Relaxed structures from a DFT study of ring-C6 adsorbed on Rh(111)

They can include metastable forms and reference structures, such as a clean host or a free molecule. Learned potentials proposed many of the starting structures, and made any amorphous part.

A slab (C6Rh64), relaxed in rev-vdW-DF2 with the first 32 atoms held:
70
Lattice="10.7803 0 0 -5.3901 9.336 0 0 0 22.5" pbc="T T F"
Rh 0 1.556 6
Rh 2.695 1.556 6
Rh 5.39 1.556 6
Rh 8.085 1.556 6
Rh -1.347 3.89 6
Rh 1.347 3.89 6
Rh 4.043 3.89 6
Rh 6.738 3.89 6
Rh -2.695 6.224 6
Rh 0 6.224 6
Rh 2.695 6.224 6
Rh 5.39 6.224 6
Rh -4.043 8.558 6
Rh -1.348 8.558 6
Rh 1.348 8.558 6
Rh 4.043 8.558 6
Rh 1.347 0.778 8.2
Rh 4.043 0.778 8.2
Rh 6.738 0.778 8.2
Rh 9.433 0.778 8.2
Rh 0 3.112 8.2
Rh 2.695 3.112 8.2
Rh 5.39 3.112 8.2
Rh 8.085 3.112 8.2
Rh -1.347 5.446 8.2
Rh 1.347 5.446 8.2
Rh 4.043 5.446 8.2
Rh 6.738 5.446 8.2
Rh -2.695 7.78 8.2
Rh 0 7.78 8.2
Rh 2.695 7.78 8.2
Rh 5.39 7.78 8.2
Rh 2.682 0.007 10.348
Rh 0.002 0.001 10.373
Rh 5.396 0.006 10.351
Rh 8.077 0.001 10.376
Rh 1.347 2.332 10.373
Rh 4.039 2.324 10.386
Rh 6.732 2.332 10.374
Rh 9.43 2.335 10.365
Rh -2.696 4.674 10.374
Rh -0.005 4.675 10.376
Rh 2.692 4.67 10.369
Rh 5.387 4.67 10.367
Rh -4.036 7.01 10.386
Rh -1.35 6.994 10.351
Rh 1.336 7.008 10.376
Rh 4.04 7.004 10.369
Rh -0.022 1.569 12.532
Rh 8.089 1.565 12.53
Rh -1.353 3.882 12.53
Rh 4.034 3.92 12.54
Rh 6.737 3.89 12.545
Rh 2.71 6.215 12.543
Rh 5.36 6.216 12.54
Rh -1.36 8.565 12.47
Rh 1.335 3.891 12.551
Rh 4.035 8.568 12.551
Rh 2.646 1.643 12.658
Rh 5.418 1.645 12.658
Rh -2.758 6.154 12.658
Rh 0.057 6.158 12.656
Rh 1.433 8.542 12.656
Rh -4.143 8.557 12.658
C 3.312 0.481 14.159
C 4.757 0.48 14.155
C -2.08 7.31 14.155
C -0.629 7.309 14.157
C -2.803 8.561 14.159
C 0.093 8.559 14.157

A slab (C6Rh64), relaxed in rev-vdW-DF2 with the first 32 atoms held:
70
Lattice="10.7803 0 0 -5.3901 9.336 0 0 0 22.5" pbc="T T F"
Rh 0 1.556 6
Rh 2.695 1.556 6
Rh 5.39 1.556 6
Rh 8.085 1.556 6
Rh -1.347 3.89 6
Rh 1.347 3.89 6
Rh 4.043 3.89 6
Rh 6.738 3.89 6
Rh -2.695 6.224 6
Rh 0 6.224 6
Rh 2.695 6.224 6
Rh 5.39 6.224 6
Rh -4.043 8.558 6
Rh -1.348 8.558 6
Rh 1.348 8.558 6
Rh 4.043 8.558 6
Rh 1.347 0.778 8.2
Rh 4.043 0.778 8.2
Rh 6.738 0.778 8.2
Rh 9.433 0.778 8.2
Rh 0 3.112 8.2
Rh 2.695 3.112 8.2
Rh 5.39 3.112 8.2
Rh 8.085 3.112 8.2
Rh -1.347 5.446 8.2
Rh 1.347 5.446 8.2
Rh 4.043 5.446 8.2
Rh 6.738 5.446 8.2
Rh -2.695 7.78 8.2
Rh 0 7.78 8.2
Rh 2.695 7.78 8.2
Rh 5.39 7.78 8.2
Rh 8.082 4.67 10.315
Rh 8.081 0.01 10.418
Rh 1.336 2.341 10.37
Rh 4.044 2.34 10.367
Rh 6.743 2.324 10.37
Rh 9.418 2.322 10.369
Rh 0.003 4.687 10.369
Rh 2.691 4.68 10.37
Rh 5.382 4.686 10.368
Rh -1.337 7.003 10.369
Rh 1.337 7 10.418
Rh 4.046 7 10.415
Rh 6.718 7 10.368
Rh -2.699 9.332 10.367
Rh 0.005 9.333 10.372
Rh 5.378 9.333 10.37
Rh -1.282 3.852 12.441
Rh 6.656 3.856 12.444
Rh -2.707 6.312 12.445
Rh 0.013 1.529 12.54
Rh 5.361 1.531 12.537
Rh 2.689 1.559 12.531
Rh 1.377 3.893 12.54
Rh 3.992 3.894 12.537
Rh -4.071 8.6 12.537
Rh -1.34 8.596 12.537
Rh 2.689 6.22 12.57
Rh 1.334 8.566 12.567
Rh 4.044 8.566 12.57
Rh 8.076 1.611 12.823
Rh -0.052 6.204 12.824
Rh 5.419 6.207 12.838
C 8.073 3.185 14.309
C -1.417 5.419 14.31
C 6.785 5.419 14.31
C -1.546 4.004 14.378
C 6.91 4.004 14.381
C -2.707 6.017 14.38
